Relaxed surfaces of Hf2Zr8MnSb5 (I422)

Miller indices refer to the conventional cell with roughly a = 11.2 Å, c = 5.5 Å. A slab's termination, or an adsorbate's site, needn't be the most stable one. Unless it was free, the lattice is the bulk crystal's, which may come from another functional.

A (101) slab (12 Hf, 6 Mn, 30 Sb and 48 Zr atoms), relaxed in r2SCAN:
96
Lattice="11.1539 0 0 0 12.4715 0 0 0 29.9697" pbc="T T F"
Sb 5.614 5.104 7.477
Hf 0.487 4.408 7.753
Sb 7.453 1.035 7.974
Zr 10.342 1.563 8.026
Sb 1.702 7.228 7.995
Zr 4.548 7.762 8.063
Zr 2.121 0.324 8.605
Zr 7.933 6.452 8.654
Zr 3.204 4.849 9.184
Zr 8.754 11.183 9.271
Sb 3.778 10.334 9.511
Sb 9.333 4.006 9.64
Zr 6.417 3.371 9.725
Zr 0.854 9.675 9.833
Hf 5.746 12.349 9.871
Mn 11.099 12.388 9.93
Hf 11.145 6.17 9.979
Mn 5.612 6.251 10.015
Zr 0.88 2.828 10.244
Zr 6.428 9.051 10.216
Sb 3.791 2.189 10.388
Sb 9.328 8.49 10.444
Zr 3.122 7.666 10.821
Zr 8.686 1.37 10.853
Zr 8.028 6.077 11.626
Zr 2.416 12.308 11.58
Sb 1.805 5.274 12.089
Sb 7.39 11.472 12.09
Zr 4.708 4.634 12.238
Zr 10.288 10.858 12.303
Hf 5.579 1.214 12.443
Sb 11.13 1.206 12.507
Sb 5.559 7.465 12.51
Hf 11.135 7.484 12.49
Zr 10.284 4.08 12.719
Zr 4.707 10.307 12.657
Sb 7.372 3.462 12.893
Sb 1.802 9.719 12.908
Zr 2.437 2.649 13.369
Zr 8.017 8.883 13.409
Zr 8.697 1.118 14.173
Zr 3.114 7.358 14.154
Sb 3.763 0.244 14.515
Sb 9.354 6.492 14.577
Zr 6.449 5.924 14.853
Zr 0.86 12.166 14.874
Hf 5.576 2.476 14.969
Mn 11.15 2.496 14.99
Mn 5.573 8.731 14.982
Hf 11.153 8.75 15.003
Zr 0.872 5.303 15.119
Zr 6.436 11.532 15.098
Sb 3.777 4.735 15.395
Sb 9.34 10.983 15.456
Zr 8.691 3.869 15.818
Zr 3.12 10.109 15.799
Zr 2.44 2.343 16.562
Zr 8.014 8.578 16.603
Sb 7.379 1.508 17.064
Sb 1.795 7.765 17.079
Zr 10.284 0.92 17.314
Zr 4.706 7.146 17.253
Hf 5.558 3.742 17.481
Sb 11.136 3.762 17.462
Hf 0.002 10.013 17.529
Sb 5.553 10.021 17.465
Zr 4.711 0.368 17.669
Zr 10.285 6.592 17.734
Sb 7.382 5.953 17.882
Sb 1.813 12.227 17.882
Zr 2.451 5.15 18.346
Zr 7.993 11.39 18.392
Zr 3.109 9.857 19.119
Zr 8.699 3.561 19.151
Sb 3.751 2.737 19.527
Sb 9.368 9.038 19.584
Zr 6.457 8.399 19.728
Zr 0.851 2.176 19.756
Mn 0.035 4.975 19.957
Hf 5.569 5.057 19.993
Mn 5.522 11.311 20.042
Zr 6.43 1.552 20.139
Hf 0.169 11.349 20.1
Zr 0.84 7.856 20.247
Sb 3.756 7.22 20.331
Sb 9.355 0.893 20.46
Zr 3.177 0.044 20.701
Zr 8.78 6.377 20.787
Zr 2.356 4.774 21.318
Zr 7.698 10.904 21.367
Zr 10.125 3.465 21.909
Zr 4.765 9.663 21.946
Sb 7.279 3.998 21.977
Sb 1.876 10.191 21.997
Hf 6.063 6.819 22.219
Sb 0.036 6.123 22.494

A (112) slab (16 Hf, 8 Mn, 40 Sb and 64 Zr atoms), relaxed in r2SCAN with the first 54 atoms held:
128
Lattice="15.7739 0 0 0 16.7316 0 0 0 25.8543" pbc="T T F"
Hf 3.943 5.578 10.872
Hf 11.83 5.578 10.872
Hf 3.943 13.944 10.872
Hf 11.83 13.944 10.872
Zr 5.55 0.334 11.206
Zr 5.55 8.7 11.206
Sb 11.83 0.087 11.335
Zr 2.337 0.361 11.28
Sb 11.83 8.453 11.335
Zr 2.337 8.726 11.28
Zr 8.999 7.545 11.614
Zr 8.999 15.91 11.614
Zr 14.662 7.571 11.689
Zr 14.662 15.937 11.689
Mn 0 1.861 12.187
Sb 7.887 1.861 12.187
Sb 1.388 6.043 12.187
Sb 6.499 6.043 12.187
Mn 0 10.226 12.187
Sb 7.887 10.226 12.187
Sb 1.388 14.409 12.187
Sb 6.499 14.409 12.187
Zr 14.662 4.516 12.686
Zr 14.662 12.882 12.686
Zr 8.999 4.542 12.76
Zr 8.999 12.908 12.76
Sb 11.83 3.634 13.039
Sb 11.83 12 13.039
Zr 2.337 3.36 13.094
Zr 2.337 11.726 13.094
Zr 5.55 3.387 13.169
Zr 5.55 11.753 13.169
Hf 3.943 6.509 13.502
Hf 11.83 6.509 13.502
Hf 3.943 14.874 13.502
Hf 11.83 14.874 13.502
Zr 13.437 1.265 13.836
Zr 13.437 9.63 13.836
Zr 10.224 1.291 13.91
Zr 10.224 9.657 13.91
Sb 3.943 1.017 13.965
Sb 3.943 9.383 13.965
Zr 1.112 0.109 14.244
Zr 1.112 8.475 14.244
Zr 6.775 0.135 14.319
Zr 6.775 8.501 14.319
Sb 0 2.791 14.817
Mn 7.887 2.791 14.817
Sb 9.275 6.974 14.817
Sb 14.386 6.974 14.817
Sb 0 11.157 14.817
Mn 7.887 11.157 14.817
Sb 9.275 15.339 14.817
Sb 14.386 15.339 14.817
Sb 11.761 1.832 7.798
Zr 8.823 2.626 7.821
Sb 11.761 10.197 7.798
Zr 8.823 10.992 7.821
Zr 5.701 1.576 8.2
Zr 5.701 9.942 8.2
Hf 4.459 4.553 8.304
Hf 11.842 4.643 8.267
Hf 4.459 12.919 8.304
Hf 11.842 13.009 8.267
Sb 3.951 7.524 8.657
Sb 3.951 15.89 8.657
Zr 13.302 7.744 8.795
Zr 10.187 7.86 8.795
Zr 13.302 16.11 8.795
Zr 10.187 16.226 8.795
Zr 1.223 6.595 9.247
Zr 6.783 6.728 9.157
Zr 1.223 14.961 9.247
Zr 6.783 15.094 9.157
Sb 0.039 0.915 9.379
Sb 0.039 9.28 9.379
Mn 7.869 0.902 9.497
Sb 9.266 5.128 9.533
Sb 14.453 5.113 9.504
Mn 7.869 9.268 9.497
Sb 9.266 13.494 9.533
Sb 14.453 13.478 9.504
Zr 6.772 3.656 10.131
Zr 6.772 12.021 10.131
Zr 1.178 3.605 10.21
Zr 1.178 11.971 10.21
Zr 13.466 2.453 10.408
Zr 13.466 10.819 10.408
Zr 10.233 2.463 10.487
Sb 3.974 2.715 10.526
Zr 10.233 10.829 10.487
Sb 3.974 11.081 10.526
Zr 1.114 5.488 15.376
Zr 6.741 5.47 15.419
Zr 6.741 13.836 15.419
Zr 1.114 13.854 15.376
Sb 3.929 4.551 15.65
Sb 3.929 12.917 15.65
Zr 10.19 4.303 15.685
Zr 13.372 4.341 15.739
Zr 10.19 12.669 15.685
Zr 13.372 12.706 15.739
Hf 11.959 7.366 16.293
Hf 3.851 7.558 16.262
Hf 11.959 15.732 16.293
Hf 3.851 15.924 16.262
Zr 5.593 2.179 16.399
Zr 5.593 10.544 16.399
Zr 2.275 2.207 16.493
Zr 2.275 10.573 16.493
Sb 11.779 1.888 16.581
Sb 11.779 10.253 16.581
Zr 8.88 0.986 16.708
Zr 8.88 9.352 16.708
Zr 14.587 1 16.802
Zr 14.587 9.366 16.802
Sb 6.437 7.87 17.325
Sb 6.437 16.235 17.325
Sb 7.914 3.663 17.443
Sb 7.914 12.029 17.443
Mn 15.696 3.716 17.493
Sb 1.32 7.969 17.528
Mn 15.696 12.082 17.493
Sb 1.32 16.335 17.528
Zr 14.642 6.268 17.717
Zr 14.642 14.634 17.717
Zr 2.156 5.174 18.042
Zr 2.156 13.54 18.042

A (111) slab (12 Hf, 6 Mn, 30 Sb and 48 Zr atoms, net moment 0.2 μB), relaxed in r2SCAN with the first 42 atoms held:
96
Lattice="12.4715 0 0 2.496 12.2192 0 0 0 29.884" pbc="T T F"
Zr 9.023 5.931 11.769
Sb 7.228 0.81 11.863
Zr 3.448 5.832 11.99
Zr 13.853 8.292 12.055
Sb 2.748 0.451 12.665
Sb 8.476 8.711 12.665
Zr 9.807 0.842 13.339
Zr 7.81 3.359 13.274
Sb 3.996 8.353 13.466
Zr 2.165 3.202 13.624
Zr 11.09 7.619 13.56
Sb 4.988 4.072 13.803
Hf 11.223 4.072 13.803
Hf 6.236 10.181 13.803
Mn 12.471 10.181 13.803
Zr 6.405 6.663 13.982
Zr 2.787 11.022 14.047
Sb 13.464 5.901 14.14
Zr 5.121 1.164 14.332
Zr 9.684 10.923 14.268
Sb 12.216 1.583 14.942
Sb 8.983 5.542 14.942
Zr 3.571 5.932 15.616
Zr 14.046 8.45 15.552
Sb 7.735 1.224 15.744
Zr 2.358 0.49 15.837
Zr 8.401 8.293 15.902
Mn 3.74 3.053 16.081
Hf 9.975 3.053 16.081
Hf 4.988 9.163 16.081
Sb 11.223 9.163 16.081
Zr 6.527 3.894 16.324
Zr 12.64 11.754 16.26
Sb 7.228 10.991 16.418
Zr 0.952 3.795 16.545
Zr 11.357 6.254 16.61
Sb 5.98 6.673 17.219
Sb 2.748 10.633 17.219
Zr 5.314 1.321 17.829
Zr 9.807 11.023 17.894
Sb 1.5 6.315 18.021
Zr 8.594 5.581 18.115
Zr 3.758 10.58 7.966
Sb 5.14 2.468 8.226
Sb 10.896 10.663 8.239
Sb 6.523 10.378 8.938
Zr 12.315 2.792 9.052
Zr 13.47 9.639 9.143
Hf 6.335 0.119 9.164
Zr 4.611 5.162 9.236
Sb 7.474 6.162 9.173
Mn 12.461 0.076 9.297
Hf 1.342 6.104 9.37
Zr 2.833 0.827 9.484
Sb 3.45 7.943 9.499
Zr 8.897 8.79 9.572
Zr 9.689 0.674 9.69
Zr 7.527 3.236 9.799
Sb 11.452 7.506 10.395
Sb 2.267 3.578 10.487
Zr 4.058 10.483 11.006
Zr 6.057 8.012 11.057
Sb 10.167 3.199 11.195
Zr 4.865 2.51 11.317
Zr 10.889 10.32 11.377
Hf 12.475 5.045 11.534
Mn 6.245 5.122 11.489
Hf 7.518 11.221 11.516
Sb 13.722 11.208 11.552
Zr 12.623 1.593 11.748
Zr 12.129 1.17 18.17
Sb 2.475 2.056 18.334
Hf 8.76 2.024 18.36
Hf 3.715 8.109 18.449
Mn 9.96 8.131 18.388
Zr 3.894 4.655 18.535
Zr 12.824 8.954 18.618
Sb 11.048 3.915 18.657
Zr 7.157 8.88 18.851
Zr 5.149 11.386 18.888
Sb 6.519 3.534 19.535
Sb 12.249 11.711 19.466
Zr 11.587 6.491 20.027
Zr 1.149 3.985 20.157
Zr 5.877 6.389 20.24
Zr 2.479 10.769 20.321
Sb 7.83 11.463 20.339
Hf 7.531 0.99 20.608
Hf 2.149 7.1 20.642
Zr 10.292 9.679 20.571
Mn 1.197 1.145 20.684
Zr 4.086 1.979 20.707
Sb 8.734 7.125 20.736
Zr 10.913 1.817 20.824
Sb 4.673 8.905 21.089
Zr 5.322 11.664 21.885

A (321) slab (16 Hf, 8 Mn, 40 Sb and 64 Zr atoms), relaxed in r2SCAN with the first 50 atoms held:
128
Lattice="15.7774 0 0 3.9392 16.2613 0 0 0 26.1312" pbc="T T F"
Sb 7.594 1.507 11.542
Sb 9.564 9.638 11.542
Sb 5.912 7.176 11.705
Hf 13.801 7.176 11.705
Sb 7.882 15.306 11.705
Hf 15.77 15.306 11.705
Zr 3.174 6.064 11.848
Zr 5.143 14.195 11.848
Zr 15.064 0.517 11.901
Sb 12.122 1.932 11.943
Zr 9.457 3.817 11.89
Zr 17.034 8.647 11.901
Sb 14.092 10.063 11.943
Zr 11.426 11.947 11.89
Zr 1.624 3.296 12.361
Zr 6.314 4.319 12.364
Zr 3.593 11.427 12.361
Zr 8.284 12.45 12.364
Sb 11.537 5.724 12.82
Zr 8.651 7.098 12.823
Sb 13.506 13.854 12.82
Zr 10.62 15.229 12.823
Zr 14.147 3.88 12.911
Zr 16.116 12.01 12.911
Zr 4.652 1.632 12.953
Zr 6.622 9.763 12.953
Mn 1.97 0.48 13.058
Hf 9.858 0.48 13.058
Mn 3.939 8.611 13.058
Hf 11.828 8.611 13.058
Sb 16.065 6.149 13.22
Sb 18.035 14.279 13.22
Sb 3.648 4.377 14.248
Sb 5.618 12.508 14.248
Hf 7.885 1.915 14.41
Sb 15.774 1.915 14.41
Hf 9.855 10.046 14.41
Sb 17.744 10.046 14.41
Zr 13.035 0.803 14.554
Zr 11.118 3.387 14.607
Sb 8.176 4.802 14.649
Zr 5.51 6.687 14.595
Zr 15.005 8.934 14.554
Zr 13.088 11.518 14.607
Sb 10.146 12.933 14.649
Zr 7.48 14.817 14.595
Zr 13.455 6.166 15.066
Zr 2.368 7.189 15.069
Zr 15.425 14.297 15.066
Zr 4.337 15.32 15.069
Zr 7.891 6.091 7.894
Zr 9.861 14.221 7.894
Sb 13.248 6.879 8.823
Sb 15.217 15.009 8.823
Sb 9.979 4.24 8.867
Sb 11.949 12.371 8.867
Sb 2.233 7.188 9.162
Sb 4.203 15.319 9.162
Zr 7.211 3.371 9.275
Hf 2.115 4.29 9.297
Zr 5.085 5.898 9.279
Zr 9.181 11.501 9.275
Hf 4.085 12.421 9.297
Zr 7.055 14.028 9.279
Zr 13.355 0.789 9.427
Zr 15.324 8.92 9.427
Zr 5.593 0.324 9.731
Zr 7.563 8.455 9.731
Zr 10.244 1.427 9.792
Zr 12.214 9.558 9.792
Sb 15.404 2.921 10.043
Sb 17.374 11.052 10.043
Zr 12.586 4.265 10.179
Zr 14.555 12.395 10.179
Zr 2.22 1.007 10.279
Hf 15.706 5.787 10.315
Zr 10.535 6.894 10.27
Zr 4.189 9.138 10.279
Hf 17.676 13.917 10.315
Zr 12.505 15.025 10.27
Sb 4.379 3.154 10.375
Mn 7.909 5.75 10.408
Sb 6.348 11.284 10.375
Mn 9.879 13.88 10.408
Sb 5.649 0.424 15.428
Sb 7.619 8.554 15.428
Zr 2.766 1.799 15.617
Zr 16.481 4.513 15.645
Zr 10.272 6.747 15.622
Zr 4.736 9.929 15.617
Zr 18.451 12.644 15.645
Zr 12.242 14.877 15.622
Hf 5.903 3.362 15.727
Hf 7.873 11.492 15.727
Mn 13.805 3.363 15.776
Mn 15.774 11.494 15.776
Sb 10.115 0.95 15.888
Sb 12.085 9.081 15.888
Zr 9.081 3.583 17.137
Sb 15.288 7.318 17.143
Zr 11.051 11.714 17.137
Sb 17.257 15.449 17.143
Zr 15.477 1.349 17.243
Hf 3.992 4.689 17.173
Zr 7.151 6.27 17.243
Zr 17.446 9.48 17.243
Hf 5.961 12.82 17.173
Zr 9.121 14.401 17.243
Sb 11.771 4.778 17.338
Sb 13.741 12.909 17.338
Sb 4.302 7.564 17.392
Sb 6.272 15.694 17.392
Zr 12.282 1.945 17.534
Zr 14.251 10.076 17.534
Zr 7.492 0.95 17.642
Zr 9.462 9.081 17.642
Zr 14.668 4.513 18.021
Zr 16.637 12.643 18.021
Hf 1.843 6.205 18.131
Hf 3.813 14.336 18.131
Zr 12.323 7.471 18.174
Zr 14.292 15.602 18.174
Sb 1.658 3.305 18.269
Sb 3.628 11.436 18.269
Mn 9.703 6.36 18.526
Mn 11.672 14.491 18.526
Sb 6.516 3.686 18.578
Sb 8.486 11.817 18.578

A (112) slab (16 Hf, 8 Mn, 40 Sb and 64 Zr atoms), relaxed in r2SCAN with the first 46 atoms held:
128
Lattice="15.7739 0 0 0 16.7316 0 0 0 25.4456" pbc="T T F"
Hf 3.943 5.578 10.872
Hf 11.83 5.578 10.872
Hf 3.943 13.944 10.872
Hf 11.83 13.944 10.872
Zr 5.55 0.334 11.206
Zr 5.55 8.7 11.206
Sb 11.83 0.087 11.335
Zr 2.337 0.361 11.28
Sb 11.83 8.453 11.335
Zr 2.337 8.726 11.28
Zr 8.999 7.545 11.614
Zr 8.999 15.91 11.614
Zr 14.662 7.571 11.689
Zr 14.662 15.937 11.689
Mn 0 1.861 12.187
Sb 7.887 1.861 12.187
Sb 1.388 6.043 12.187
Sb 6.499 6.043 12.187
Mn 0 10.226 12.187
Sb 7.887 10.226 12.187
Sb 1.388 14.409 12.187
Sb 6.499 14.409 12.187
Zr 14.662 4.516 12.686
Zr 14.662 12.882 12.686
Zr 8.999 4.542 12.76
Zr 8.999 12.908 12.76
Sb 11.83 3.634 13.039
Sb 11.83 12 13.039
Zr 2.337 3.36 13.094
Zr 2.337 11.726 13.094
Zr 5.55 3.387 13.169
Zr 5.55 11.753 13.169
Hf 3.943 6.509 13.502
Hf 11.83 6.509 13.502
Hf 3.943 14.874 13.502
Hf 11.83 14.874 13.502
Zr 13.437 1.265 13.836
Zr 13.437 9.63 13.836
Zr 10.224 1.291 13.91
Zr 10.224 9.657 13.91
Sb 3.943 1.017 13.965
Sb 3.943 9.383 13.965
Zr 1.112 0.109 14.244
Zr 1.112 8.475 14.244
Zr 6.775 0.135 14.319
Zr 6.775 8.501 14.319
Sb 11.79 1.816 7.795
Zr 8.893 2.674 7.817
Sb 11.79 10.182 7.795
Zr 8.893 11.039 7.817
Zr 5.702 1.58 8.159
Zr 5.702 9.946 8.159
Zr 2.658 1.582 8.27
Hf 4.172 4.326 8.264
Hf 11.844 4.621 8.277
Zr 2.658 9.948 8.27
Hf 4.172 12.691 8.264
Hf 11.844 12.987 8.277
Sb 4.039 7.391 8.502
Sb 4.039 15.757 8.502
Zr 13.295 7.741 8.795
Zr 10.198 7.846 8.793
Zr 13.295 16.107 8.795
Zr 10.198 16.212 8.793
Zr 1.291 6.622 9.217
Zr 6.809 6.725 9.159
Zr 1.291 14.988 9.217
Zr 6.809 15.091 9.159
Sb 0.007 0.932 9.323
Sb 0.007 9.297 9.323
Mn 7.891 0.916 9.502
Sb 14.468 5.126 9.522
Mn 7.891 9.282 9.502
Sb 14.468 13.492 9.522
Sb 9.271 5.13 9.556
Sb 9.271 13.496 9.556
Zr 6.769 3.667 10.12
Zr 6.769 12.033 10.12
Zr 1.22 3.596 10.18
Zr 1.22 11.962 10.18
Zr 13.46 2.464 10.429
Zr 13.46 10.83 10.429
Zr 10.245 2.468 10.477
Zr 10.245 10.834 10.477
Sb 4.008 2.718 10.609
Sb 4.008 11.084 10.609
Sb 14.402 6.957 14.695
Sb 14.402 15.322 14.695
Mn 7.91 2.808 14.818
Sb 15.745 2.827 14.801
Sb 9.288 6.985 14.773
Mn 7.91 11.174 14.818
Sb 15.745 11.192 14.801
Sb 9.288 15.351 14.773
Zr 6.758 5.48 15.421
Zr 6.758 13.846 15.421
Zr 1.125 5.488 15.48
Zr 1.125 13.853 15.48
Zr 10.207 4.344 15.683
Sb 3.94 4.568 15.696
Zr 10.207 12.71 15.683
Sb 3.94 12.934 15.696
Zr 13.404 4.401 15.786
Zr 13.404 12.767 15.786
Hf 11.981 7.45 16.232
Hf 3.918 7.602 16.24
Hf 11.981 15.816 16.232
Hf 3.918 15.968 16.24
Zr 2.287 2.169 16.388
Zr 5.62 2.201 16.355
Zr 2.287 10.534 16.388
Zr 5.62 10.567 16.355
Sb 11.803 1.953 16.579
Sb 11.803 10.319 16.579
Zr 8.928 0.999 16.696
Zr 8.928 9.364 16.696
Zr 14.602 0.993 16.785
Zr 14.602 9.359 16.785
Sb 6.481 7.892 17.326
Sb 6.481 16.258 17.326
Sb 7.945 3.677 17.434
Sb 1.343 7.916 17.391
Sb 7.945 12.043 17.434
Sb 1.343 16.282 17.391
Mn 15.687 3.752 17.498
Mn 15.687 12.118 17.498
Zr 14.574 6.366 17.655
Zr 14.574 14.732 17.655

A (111) slab (12 Hf, 6 Mn, 30 Sb and 48 Zr atoms, net moment 0.9 μB), relaxed in r2SCAN with the first 32 atoms held:
96
Lattice="12.4715 0 0 2.496 12.2192 0 0 0 28.0549" pbc="T T F"
Sb 5.98 6.673 12.055
Sb 2.748 10.633 12.055
Zr 5.314 1.321 12.665
Zr 9.807 11.023 12.729
Sb 1.5 6.315 12.856
Zr 12.14 1.165 13.015
Zr 8.594 5.581 12.95
Sb 2.492 2.034 13.194
Hf 8.727 2.034 13.194
Hf 3.74 8.144 13.194
Mn 9.975 8.144 13.194
Zr 3.908 4.626 13.372
Zr 12.763 8.984 13.437
Sb 10.968 3.863 13.531
Zr 7.188 8.885 13.658
Zr 5.121 11.345 13.723
Sb 6.487 3.504 14.332
Sb 12.216 11.764 14.332
Zr 11.55 6.412 14.942
Zr 1.075 3.895 15.006
Sb 7.735 11.406 15.134
Zr 2.358 10.672 15.228
Zr 5.905 6.255 15.292
Mn 1.244 1.015 15.471
Hf 7.479 1.015 15.471
Hf 2.492 7.125 15.471
Sb 8.727 7.125 15.471
Zr 10.144 9.716 15.65
Zr 4.031 1.856 15.714
Sb 4.732 8.954 15.808
Zr 10.928 1.757 15.936
Zr 8.861 4.217 16
Sb 2.698 0.431 7.611
Sb 8.455 8.657 7.633
Zr 9.73 0.891 8.379
Zr 7.89 3.257 8.417
Sb 5.023 4.16 8.428
Sb 3.991 8.347 8.362
Mn 12.546 10.201 8.531
Hf 6.329 10.257 8.522
Zr 2.141 3.121 8.617
Hf 11.198 4.053 8.625
Zr 10.953 7.537 8.567
Sb 13.393 5.861 8.933
Zr 6.416 6.768 8.929
Zr 2.933 11.034 8.933
Zr 9.743 10.919 9.068
Zr 5.104 1.24 9.163
Sb 8.965 5.557 9.834
Sb 12.217 1.572 9.854
Zr 14.077 8.456 10.31
Zr 3.577 5.964 10.397
Sb 7.692 1.192 10.617
Zr 2.38 0.486 10.698
Zr 8.41 8.308 10.766
Mn 3.739 3.084 10.87
Hf 9.955 3.052 10.904
Hf 5.053 9.21 10.919
Sb 11.259 9.183 10.912
Zr 6.501 3.886 11.138
Zr 12.633 11.774 11.094
Sb 7.274 11.021 11.195
Zr 0.956 3.797 11.376
Zr 11.354 6.26 11.431
Sb 3.485 4.659 16.604
Sb 12.755 8.586 16.605
Sb 11.448 4.244 17.339
Zr 7.307 8.993 17.323
Zr 5.325 11.526 17.267
Zr 6.102 3.57 17.546
Zr 12.135 11.347 17.562
Sb 14.939 12.204 17.716
Hf 6.23 0.029 17.772
Hf 13.648 6.04 17.803
Mn 7.47 6.114 17.79
Zr 1.365 2.608 17.938
Sb 8.532 1.852 18.041
Zr 10.321 6.891 18.02
Zr 4.668 6.847 18.284
Zr 2.627 9.301 18.359
Sb 3.953 1.518 18.936
Sb 9.747 9.696 18.856
Zr 9.036 4.39 19.434
Zr 11.097 1.867 19.559
Zr 3.363 4.344 19.64
Zr 12.416 8.618 19.67
Sb 5.29 9.465 19.76
Hf 12.204 4.946 19.995
Zr 7.752 7.673 19.975
Hf 7.52 11.209 20.025
Zr 1.56 0.015 20.063
Mn 13.704 11.205 20.121
Zr 6.517 2.096 20.274
Sb 6.199 5.078 20.265
Zr 10.951 12.017 20.273
Sb 2.208 6.911 20.397

A (301) slab (16 Hf, 8 Mn, 40 Sb and 64 Zr atoms), relaxed in r2SCAN:
128
Lattice="11.1539 0 0 0 20.114 0 0 0 30.3214" pbc="T T F"
Zr 2.248 19.715 7.873
Zr 0.886 2.345 8.017
Sb 3.763 2.161 8.306
Hf 5.791 20.015 9.016
Zr 8.679 18.735 9.132
Mn 11.036 20.072 9.096
Zr 8.666 1.639 9.195
Zr 10.443 4.751 9.493
Zr 4.635 15.027 9.67
Sb 3.834 18.025 9.74
Sb 7.549 4.492 9.79
Sb 1.701 14.696 9.778
Zr 0.853 17.65 10.329
Sb 5.703 12.326 10.426
Hf 5.658 2.312 10.519
Zr 2.43 0.653 10.556
Zr 2.424 4.03 10.553
Hf 0.074 12.393 10.608
Sb 0.002 2.266 10.713
Zr 7.959 14.239 10.736
Zr 0.873 7.092 10.896
Zr 6.434 17.279 10.933
Sb 1.748 10.203 11.125
Sb 3.745 6.795 11.253
Sb 7.397 0.196 11.409
Sb 9.318 16.92 11.41
Zr 4.636 9.853 11.804
Zr 3.161 12.998 11.851
Zr 10.291 19.867 11.91
Hf 5.612 4.637 12.01
Zr 8.748 6.296 11.983
Mn 0.052 4.678 12.085
Mn 5.57 14.681 12.088
Hf 11.122 14.698 12.098
Zr 3.12 16.309 12.11
Zr 8.768 3.06 12.17
Zr 10.285 9.527 12.419
Zr 4.722 19.57 12.44
Sb 7.411 9.109 12.738
Sb 3.789 2.479 12.779
Sb 9.296 12.555 12.769
Sb 1.809 19.141 12.967
Zr 6.405 12.201 13.342
Zr 0.883 2.18 13.467
Hf 5.58 6.959 13.514
Zr 2.408 5.261 13.553
Sb 11.126 6.961 13.607
Zr 2.441 8.635 13.599
Zr 7.995 15.359 13.557
Zr 0.848 11.784 13.75
Sb 5.546 17.017 13.712
Hf 11.131 17.004 13.707
Zr 7.999 18.681 13.782
Zr 6.452 1.707 13.934
Sb 7.411 4.839 14.287
Sb 3.734 11.444 14.335
Sb 1.811 14.843 14.35
Sb 9.354 1.391 14.536
Zr 10.31 4.438 14.873
Zr 4.704 14.445 14.867
Hf 5.586 9.283 15.034
Zr 8.698 7.666 15.085
Mn 11.143 9.297 15.09
Zr 8.695 10.87 15.105
Zr 3.121 0.849 15.237
Zr 3.118 17.76 15.218
Mn 5.566 19.332 15.233
Hf 0.009 19.346 15.288
Zr 4.734 4.077 15.449
Zr 10.281 14.185 15.456
Sb 3.777 7.124 15.787
Sb 1.834 3.676 16.035
Sb 7.388 13.787 15.973
Sb 9.311 17.186 15.988
Zr 0.874 6.808 16.389
Zr 2.422 9.948 16.54
Hf 5.554 11.625 16.616
Sb 11.123 11.612 16.611
Zr 6.425 16.846 16.573
Sb 5.549 1.554 16.716
Zr 8.018 19.994 16.724
Hf 0.003 1.556 16.808
Zr 7.985 3.254 16.77
Zr 2.418 13.27 16.766
Zr 6.46 6.335 16.856
Zr 0.828 16.428 16.981
Sb 7.386 9.488 17.356
Sb 9.365 6.036 17.544
Sb 3.719 16.075 17.553
Sb 1.834 19.52 17.585
Zr 10.299 9.06 17.883
Zr 4.708 19.102 17.905
Mn 5.629 3.837 18.238
Zr 3.191 5.455 18.153
Zr 8.697 12.32 18.213
Hf 5.545 13.931 18.225
Mn 11.147 13.949 18.235
Zr 3.171 2.219 18.339
Hf 0.034 3.878 18.312
Zr 4.714 8.762 18.412
Zr 8.738 15.632 18.473
Zr 10.213 18.776 18.519
Sb 1.82 8.319 18.914
Sb 3.741 11.709 18.913
Sb 9.321 1.72 19.07
Sb 7.325 18.426 19.198
Zr 6.45 1.423 19.427
Zr 0.858 11.35 19.39
Sb 5.579 6.25 19.609
Zr 2.382 14.391 19.587
Hf 5.651 16.236 19.715
Zr 8.001 4.485 19.77
Hf 0.081 6.204 19.805
Zr 8.007 7.863 19.767
Sb 0.126 16.303 19.897
Zr 6.429 10.979 19.994
Sb 1.972 4.023 20.532
Sb 7.278 13.933 20.545
Sb 9.411 10.604 20.583
Zr 10.213 13.602 20.653
Zr 4.866 3.764 20.83
Zr 3.088 6.876 21.127
Mn 5.459 8.557 21.226
Zr 3.103 9.894 21.191
Hf 0.214 8.615 21.306
Sb 9.339 6.355 22.017
Zr 6.462 6.17 22.306
Zr 7.824 8.915 22.45
